Relaxed structures: amorphous Zn53In22Ga16Sn9 oxide

A learned potential made each cell by melting and quenching, and DFT then relaxed it at 0 K.

A cell of the glass, with its volume free (Ga7In9O55Sn4Zn23), relaxed in r2SCAN+rVV10:
98
Lattice="10.6321 0 0 0 10.6321 0 0 0 10.6321" pbc="T T T"
O 7.071 5.349 0.084
O 3.937 5.15 0.183
Zn 3.249 9.049 0.301
O 6.047 2.684 0.416
Ga 5.507 6.491 0.538
O 8.13 0.421 0.722
Zn 8.393 6.692 0.681
Zn 0.14 4.488 0.777
Zn 3.143 1.209 0.931
O 1.924 10.388 0.89
O 6.911 7.974 0.969
Zn 6.292 0.933 1.154
O 0.162 2.669 1.248
O 4.175 7.668 1.31
O 1.623 5.907 1.427
Zn 6.917 4.043 1.499
O 10.264 8.543 1.496
Zn 8.391 9.252 1.517
Zn 9.121 1.845 1.667
O 4.701 0.054 1.848
O 9.616 5.749 1.87
Zn 3.544 4.71 2.08
O 5.541 5.275 2.22
O 3.375 2.687 2.321
Ga 0.426 7.002 2.389
In 5.551 8.79 2.44
Zn 1.49 2.697 2.615
In 0.809 10.154 2.556
O 8.271 3.42 2.734
O 9.584 0.474 3.118
O 6.701 1.191 3.197
O 7.54 9.044 3.27
O 1.406 8.348 3.505
In 4.607 1.434 3.559
Sn 9.176 4.957 3.766
O 1.429 1.108 3.861
O 3.23 5.34 3.88
O 0.299 3.632 4.04
Zn 3.064 7.344 3.979
In 5.427 5.572 4.25
O 10.587 6.366 4.217
O 4.943 7.74 4.188
Ga 7.753 10.618 4.219
O 7.569 6.142 4.291
Zn 7.295 2.734 4.467
Sn 10.254 1.757 4.638
O 5.393 3.156 4.597
O 3.793 10.557 4.686
Zn 7.615 8.017 5.078
O 8.447 1.323 5.334
In 1.768 4.79 5.331
O 8.606 3.96 5.457
Sn 0.5 8.034 5.462
O 9.379 8.956 5.559
Zn 4.806 9.181 5.643
O 6.642 9.879 5.588
O 2.17 6.883 5.732
In 2.48 0.795 6.06
O 2.961 3.181 6.17
O 0.406 1.271 6.322
O 5.589 5.175 6.314
Zn 7.626 5.464 6.34
O 1.617 9.446 6.501
Sn 5.002 3.131 6.619
Zn 6.53 0.531 7.049
O 7.482 7.289 6.995
O 4.506 1.13 7.093
O 0.654 4.358 7.053
O 6.801 2.447 7.176
O 4.413 8.235 7.256
Zn 8.608 3.085 7.415
O 0.073 7.278 7.387
In 2.393 7.912 7.725
In 8.908 8.601 7.741
Zn 4.719 6.155 7.791
Ga 0.187 0.87 8.123
O 8.66 4.947 8.066
O 1.946 1.369 8.23
Ga 10.401 5.593 8.172
In 2.218 3.588 8.304
O 4.509 3.945 8.382
O 2.832 5.919 8.362
O 7.286 9.934 8.412
O 9.427 1.928 8.689
Zn 5.629 8.865 8.757
Zn 3.714 0.845 8.881
Zn 7.451 6.216 8.933
O 10.147 9.936 8.894
O 5.661 6.975 9.301
Zn 8.393 0.497 9.46
O 9.22 7.272 9.602
O 0.809 4.937 9.657
O 4.427 10.005 9.745
O 1.922 7.923 9.863
O 3.25 2.441 10.096
Ga 4.728 3.545 10.156
Ga 2.324 6.084 10.226
Zn 0.09 8.528 10.162

A cell of the glass, with its volume free (Ga7In9O55Sn4Zn23), relaxed in r2SCAN+rVV10:
98
Lattice="10.7662 0 0 0 10.7662 0 0 0 10.7662" pbc="T T T"
O 6.181 4.833 0.421
Ga 7.645 8.303 0.455
O 4.761 0.13 0.574
Sn 8.797 0.834 0.735
O 8.857 6.889 0.72
Zn 1.989 5.831 0.783
Zn 0.141 9.088 0.823
O 2.143 9.39 0.974
Zn 5.822 1.826 1.069
O 9.684 2.64 1.165
Zn 2.969 0.303 1.335
O 3.683 6.699 1.402
Zn 7.559 5.568 1.473
O 10.132 10.575 1.826
O 6.587 8.294 1.912
Zn 5.612 9.908 2.027
O 7.25 0.398 2.05
O 2.346 1.916 2.127
Zn 0.481 2.936 2.169
O 0.872 4.976 2.2
Zn 10.161 6.309 2.292
O 0.088 8.061 2.621
O 5.681 2.5 2.857
In 2.175 8.633 2.928
O 6.148 5.718 2.992
O 8.672 5.242 3.111
O 3.924 10.058 3.103
Zn 3.819 2.683 3.261
Sn 4.229 6.203 3.254
Zn 9.991 9.556 3.524
Zn 6.804 7.55 3.657
Zn 1.715 0.994 3.774
Zn 7.349 1.013 3.82
In 6.864 3.958 3.754
O 3.399 4.47 3.768
O 0.463 2.436 4.072
O 2.526 7.001 4.138
In 1.433 5.067 4.339
O 5.045 7.676 4.362
O 1.226 9.974 4.403
O 8.318 8.034 4.725
O 8.062 2.561 4.761
Ga 4.392 10.61 4.827
O 9.001 10.67 4.752
O 3.417 1.458 4.891
Zn 8.882 6.112 4.863
O 6.231 10.605 4.997
O 10.726 6.207 5.307
In 10.021 1.601 5.5
O 6.007 4.064 5.68
Zn 3.809 7.668 5.85
Sn 7.672 9.528 5.901
O 1.406 4.015 6.145
O 3.606 9.582 6.157
Ga 1.761 9.93 6.23
Zn 2.489 2.435 6.312
Ga 7.687 3.386 6.493
O 8.369 5.185 6.505
O 3.727 6.012 6.702
O 1.086 0.856 6.751
Zn 10.35 4.457 6.925
Zn 0.032 7.239 6.928
Ga 4.916 4.624 7.023
O 6.49 8.169 6.96
O 9.458 2.76 7.063
O 1.326 8.565 7.356
O 8.462 10.421 7.459
Zn 2.238 5.254 7.588
O 3.562 3.441 7.682
Zn 7.475 6.479 7.689
O 6.8 2.612 7.896
O 0.492 5.678 8.152
O 9.146 7.507 8.165
O 5.946 5.368 8.422
Zn 7.704 1.052 8.622
Sn 5.553 8.812 8.575
O 5.736 10.743 8.552
Zn 9.296 9.348 8.835
In 0.792 0.832 8.896
O 2.773 0.013 9.121
O 3.934 7.866 9.162
Ga 3.028 3.372 9.52
In 2.066 8.692 9.511
Ga 4.407 0.725 9.6
O 9.595 1.267 9.555
O 1.294 2.746 9.598
In 6.954 3.774 9.604
O 8.935 4.548 9.62
In 10.003 6.308 9.719
O 0.232 9.696 9.659
O 6.505 7.646 9.879
O 3.012 5.147 9.972
Zn 10.134 3.134 10.059
O 4.488 2.479 10.16
In 4.838 6.2 10.328
O 7.248 1.87 10.531
O 8.251 9.823 10.458
O 0.888 7.201 10.641

A cell of the glass, with its volume free (Ga7In11O59Sn4Zn24), relaxed in r2SCAN+rVV10:
105
Lattice="10.8479 0 0 0 10.8479 0 0 0 10.8479" pbc="T T T"
O 3.514 1.173 0.126
Zn 3.078 7.177 0.139
In 7.421 9.143 0.206
Zn 5.167 4.986 0.358
O 9.73 2.024 0.461
O 7.368 4.805 0.475
O 3.089 5.266 0.545
Zn 8.789 6.064 0.515
O 3.568 8.922 0.534
Zn 0.412 3.113 0.634
O 1.082 7.216 0.615
O 5.938 10.71 0.636
O 10.442 4.964 0.672
Zn 10.058 0.157 0.785
Zn 8.254 3.172 1.217
O 6.125 7.838 1.322
O 10.684 9.489 1.76
O 1.998 2.908 1.863
Zn 3.028 1.115 2.006
O 8.104 10.016 2.078
Zn 0.166 6.078 2.167
Ga 6.573 0.458 2.292
O 5.201 4.842 2.275
Zn 1.608 8.626 2.329
O 8.656 6.789 2.417
In 4.553 8.91 2.389
O 4.877 1.782 2.469
O 7.553 1.986 2.621
In 3.093 5.078 2.673
In 6.552 6.425 2.798
O 2.624 10.254 2.918
O 3.082 7.321 2.952
Sn 9.31 8.628 2.962
O 9.491 3.66 3.133
Zn 6.024 3.248 3.151
Zn 0.636 3.129 3.41
O 0.192 7.665 3.497
O 1.15 5.012 3.554
O 5.628 10.341 3.577
O 0.224 1.303 3.802
Zn 9.162 1.665 3.787
O 5.532 7.712 4.137
Zn 4.662 1.094 4.323
O 6.914 4.972 4.322
Ga 8.705 4.582 4.498
O 3.725 4.956 4.715
O 8.484 8.814 4.75
In 1.55 10.764 4.724
Zn 0.452 6.425 4.921
Zn 6.539 9.217 4.922
O 5.894 2.467 5.09
In 3.693 7.254 5.061
O 8.247 0.689 5.203
O 3.144 1.068 5.424
O 9.658 5.732 5.619
O 2.834 9.099 5.816
In 5.418 4.471 5.88
Ga 9.169 10.112 5.94
O 8.623 3.36 5.955
Zn 2.243 4.53 5.973
O 1.924 6.54 6.137
O 0.146 10.087 6.173
Ga 7.327 2.037 6.271
O 5.778 9.973 6.519
O 0.701 3.654 6.645
O 4.884 6.528 6.826
In 3.841 10.682 7.003
Sn 9.807 4.43 7.22
O 3.594 4.137 7.369
O 6.212 3.345 7.499
In 1.897 8.126 7.513
O 8.437 9.198 7.457
O 7.733 1.013 7.777
O 7.824 6.154 7.996
Ga 6.801 10.274 8.047
Zn 1.255 2.454 8.073
Zn 6.192 7.211 8.131
O 2.835 1.389 8.168
O 10.453 1.428 8.227
Zn 4.42 2.552 8.208
Ga 3.942 5.676 8.272
Zn 10.811 10.453 8.33
O 10.542 5.953 8.354
Sn 9.213 7.532 8.367
O 0.123 8.527 8.529
O 3.084 9.487 8.589
O 5.288 0.438 8.857
O 8.962 3.632 8.85
O 2.57 6.653 9.005
O 6.325 8.811 9.197
In 6.973 4.246 9.253
Sn 8.839 1.62 9.398
O 5.394 5.816 9.424
Zn 2.409 0.205 9.751
O 1.4 3.52 9.777
Zn 4.603 9.543 9.907
In 0.981 5.56 9.998
O 4.838 3.245 10.091
O 8.734 10.543 10.073
O 0.677 10.544 10.258
O 7.173 2.26 10.383
O 9.018 7.741 10.385
Ga 5.425 1.424 10.513
Zn 0.18 8.71 10.655
Zn 3.012 3.146 10.845

A cell of the glass, with its volume free (Ga7In9O55Sn4Zn23), relaxed in r2SCAN+rVV10:
98
Lattice="10.8261 0 0 0 10.8261 0 0 0 10.8261" pbc="T T T"
O 2.75 2.869 0.17
O 0.531 6.92 0.248
O 5.604 7.446 0.235
O 8.54 6.014 0.252
In 4.833 9.353 0.267
O 0.501 1.22 0.417
O 4.056 0.437 0.546
O 8.089 2.957 0.536
Zn 10.422 10.134 0.464
Zn 7.221 4.682 0.751
In 6.689 1.137 0.924
Sn 4.499 5.896 0.938
O 9.147 8.586 0.965
O 8.817 0.591 1.241
Sn 9.951 2.426 1.29
Zn 2.26 0.491 1.418
Sn 1.762 7.982 1.433
Zn 9.787 6.797 1.691
O 1.123 9.814 1.777
Ga 2.301 3.32 1.927
O 6.254 10.025 1.884
O 0.504 3.772 2.122
O 3.54 7.355 2.104
O 6.126 5.383 2.176
Zn 8.326 9.781 2.166
O 3.56 4.588 2.253
O 6.178 2.266 2.666
O 2.509 1.739 2.882
O 0.59 7.211 2.869
O 9.372 2.539 3.228
Zn 5.144 3.87 3.179
O 8.972 5.861 3.228
Ga 6.06 9.457 3.665
Ga 7.637 2.355 3.785
In 10.241 4.371 3.914
O 7.952 9.269 3.944
In 7.032 6.085 3.989
Zn 4.002 6.766 3.957
O 5.728 7.716 4.039
Zn 3.329 0.975 4.378
O 7.303 3.968 4.638
O 4.959 10.588 4.577
O 4.921 5.193 4.674
Ga 0.839 7.151 4.654
O 7.682 1.119 5.131
O 0.743 5.383 5.138
O 2.615 7.586 5.097
In 8.952 10.294 5.351
O 4.122 2.284 5.678
O 10.605 8.295 5.693
Zn 5.838 1.238 5.798
O 2.654 0.001 6.034
O 9.767 3.658 6.019
O 7.78 6.16 6.137
Zn 4.771 4.007 6.168
Zn 1.163 9.658 6.332
Zn 4.312 9.83 6.33
O 10.579 0.217 6.368
Sn 7.922 4.129 6.552
Zn 10.337 2.025 6.826
Ga 3.131 7.305 6.848
Zn 0.776 4.772 6.974
Zn 2.865 1.765 7.148
O 6.489 2.827 7.118
In 9.232 7.433 7.144
O 4.788 8.071 7.051
O 8.472 9.426 7.175
Zn 6.192 6.744 7.31
O 5.723 10.783 7.349
O 1.116 2.889 7.565
O 5.209 5.177 7.699
O 2.496 5.745 7.673
O 1.993 8.495 7.787
Zn 6.703 9.294 8.117
O 10.592 6.172 8.179
Zn 6.861 1.136 8.331
O 8.83 1.376 8.286
Zn 9.727 10.487 8.292
O 7.543 7.452 8.528
O 3.8 3.075 8.565
O 8.129 4.404 8.555
Zn 6.17 3.763 8.938
Ga 3.783 4.885 8.901
O 2.613 0.858 8.966
In 1.496 7.043 9.283
Zn 1.986 9.929 9.267
Zn 8.768 2.807 9.506
O 0.056 9.643 9.457
In 1.242 2.45 9.626
Zn 9.653 5.367 9.688
O 5.927 1.861 9.915
Ga 4.01 1.789 10.018
O 6.672 9.806 10.017
O 10.424 3.587 10.24
O 3.075 5.873 10.265
O 5.468 4.616 10.505
In 7.592 7.863 10.579
O 2.8 8.687 10.551

A cell of the glass, with its volume free (Ga7In9O55Sn4Zn23), relaxed in r2SCAN+rVV10:
98
Lattice="10.5641 0 0 0 10.5641 0 0 0 10.5641" pbc="T T T"
O 9.244 8.054 0.201
O 2.244 2.872 0.407
O 3.721 5.622 0.429
O 4.563 0.706 0.632
Zn 0.341 2.929 0.571
O 1.447 7.189 0.614
O 10.332 0.402 0.671
Sn 0.548 9.001 0.759
O 5.137 8.555 0.877
In 7.262 8.785 0.869
O 7.622 2.071 1.013
Sn 8.577 6.169 1.068
O 2.294 9.922 1.302
In 5.036 4.366 1.598
In 2.947 1.528 1.79
Ga 2.642 6.501 1.788
O 7.263 4.788 2.024
Ga 5.038 10.005 1.968
O 10.309 3.261 2.286
O 10.076 6.216 2.396
O 7.88 7.509 2.546
Zn 10.398 0.712 2.603
O 6.808 10.122 2.567
O 4.248 2.857 2.734
In 8.19 2.991 2.827
O 0.168 9.055 2.835
O 4.918 5.983 2.947
O 2.228 5.224 3.081
O 2.888 7.721 3.174
Ga 2.247 9.535 3.246
O 1.6 0.936 3.344
O 4.003 10.395 3.37
Zn 6.703 6.218 3.457
Sn 0.367 4.755 3.563
Ga 9.494 7.824 3.586
O 9.165 1.273 3.904
O 6.68 2.158 4.066
Sn 7.397 0.293 4.379
O 9.113 4.201 4.405
Ga 3.685 6.376 4.372
In 4.851 2.756 4.758
O 8.548 9.071 4.778
O 10.263 6.57 4.907
Zn 1.86 1.822 5.035
Zn 4.319 9.593 5.144
O 1.14 3.689 5.218
O 4.176 4.69 5.237
O 2.362 9.261 5.179
O 7.32 6.206 5.343
O 4.927 7.582 5.447
Zn 9.899 2.568 5.535
Zn 1.182 7.618 5.696
O 6.076 10.055 5.725
O 3.601 1.443 5.752
Zn 6.903 8.165 5.789
Ga 8.969 5.508 5.883
Zn 5.802 5.266 6.14
O 2.606 6.463 6.095
Zn 9.672 10.278 6.059
O 8.131 0.963 6.28
O 0.508 1.129 6.418
Zn 2.527 4.526 6.488
O 5.958 3.375 6.709
O 0.209 8.855 6.761
Zn 1.862 10.085 6.781
O 9.191 3.894 6.914
Zn 7.659 2.693 7.137
Zn 4.104 7.264 7.209
Zn 3.777 1.699 7.664
O 9.089 6.344 7.747
O 7.441 8.46 7.701
In 7.024 10.523 7.886
O 3.294 3.557 8.03
O 5.476 5.935 8.025
O 2.495 0.345 8.404
Zn 5.172 4.002 8.443
In 9.556 8.375 8.435
Zn 7.216 6.662 8.494
O 9.234 10.475 8.532
O 5.157 0.695 8.592
In 10.221 4.658 8.569
In 0.518 0.842 8.728
O 1.506 5.516 8.703
O 3.756 8.087 8.926
O 7.482 2.094 8.968
O 10.464 2.695 9.312
Zn 1.963 7.307 9.275
O 0.842 8.968 9.323
Zn 3.861 9.981 9.64
Zn 2.658 4.29 9.765
O 7.046 10.34 10.127
Ga 6.009 1.47 10.23
Zn 4.899 7.041 10.241
Zn 8.68 0.896 10.314
O 5.578 3.436 10.282
Zn 7.63 3.567 10.295
O 9.079 4.788 10.317
O 6.933 6.748 10.438

A cell of the glass, with its volume free (Ga7In11O58Sn4Zn23), relaxed in r2SCAN+rVV10:
103
Lattice="10.9274 0 0 0 10.9274 0 0 0 10.9274" pbc="T T T"
Zn 6.192 2.904 0.022
O 10.757 5.426 0.211
Zn 0.853 10.25 0.641
Zn 1.947 1.865 0.664
O 0.102 8.491 0.819
O 2.754 0.04 0.851
O 5.361 7.001 1.217
In 9.202 1.867 1.284
Zn 6.616 5.547 1.308
O 0.233 0.978 1.386
O 2.45 6.085 1.49
O 7.156 2.606 1.636
O 6.905 10.31 1.62
In 0.939 4.638 1.895
Zn 5.723 8.864 1.967
O 2.2 2.959 2.273
O 10.33 3.292 2.489
O 5.062 4.712 2.531
Zn 3.488 10.635 2.639
Zn 6.699 0.993 2.741
Zn 10.706 7.925 2.665
Sn 4.016 6.587 2.759
O 3.87 8.695 2.774
Zn 4.038 3.049 2.914
O 7.832 5.395 2.932
O 4.779 1.143 3.035
O 8.841 8.286 3.022
O 8.684 0.929 3.2
O 0.008 5.982 3.234
In 0.752 1.657 3.33
Zn 6.709 3.784 3.257
Zn 9.549 4.655 3.666
O 6.009 7.61 3.746
Zn 8.635 10.029 3.739
Ga 7.796 7.028 3.83
O 2.1 0.188 3.892
O 1.09 8.186 4.121
O 3.133 6.114 4.492
O 6.8 2.54 4.67
Ga 1.205 6.367 4.705
O 4.127 3.138 4.867
Zn 4.831 1.121 4.997
Zn 8.649 2.002 4.991
O 10.678 1.75 5.085
O 1.268 4.439 5.122
In 2.398 9.396 5.105
O 7.061 10.055 5.123
Ga 5.735 8.789 5.164
O 9.282 3.913 5.427
O 8.408 6.826 5.541
O 9.61 9.9 5.519
O 4.38 10.018 5.521
Ga 2.973 4.206 5.761
Zn 5.672 3.379 6.108
Zn 9.89 8.068 6.085
Zn 10.825 0.224 6.235
O 0.275 6.722 6.286
In 0.149 3.301 6.523
O 5.921 7.605 6.598
Ga 8.05 10.272 6.714
In 8.441 5.175 6.785
O 1.545 10.367 6.788
O 5.157 1.528 6.891
O 2.959 7.94 6.903
O 4.136 4.991 7.046
O 8.299 1.121 7.166
O 2.242 3.053 7.213
Ga 4.333 6.813 7.255
Zn 4.84 10.62 7.44
O 6.896 3.882 7.541
O 10.845 1.584 7.748
O 8.855 8.829 7.732
Zn 6.704 1.868 8.044
Zn 0.703 6.04 7.979
O 10.177 4.606 8.101
O 6.534 9.919 8.136
In 1.829 1.111 8.347
In 1.805 8.929 8.327
Sn 7.096 7.934 8.371
O 8.088 6.165 8.601
O 3.399 10.659 8.708
In 3.198 4.001 8.933
O 5.364 6.831 8.912
Zn 9.404 1.36 8.957
O 0.226 7.657 9.046
Zn 6.277 5.002 9.072
O 2.174 5.763 9.176
O 0.708 10.366 9.553
In 9.828 9.079 9.834
O 6.358 1.287 9.875
O 2.213 2.442 9.881
O 4.932 3.989 10.022
Sn 9.318 4.738 9.957
O 2.836 8.37 10.21
O 7.777 8.509 10.227
O 9.385 2.78 10.296
O 8.935 0.072 10.388
Ga 3.592 10.107 10.435
Zn 4.524 7.449 10.501
Sn 6.979 10.409 10.511
O 7.47 4.773 10.737
O 5.23 9.41 10.72
In 1.334 6.953 10.793
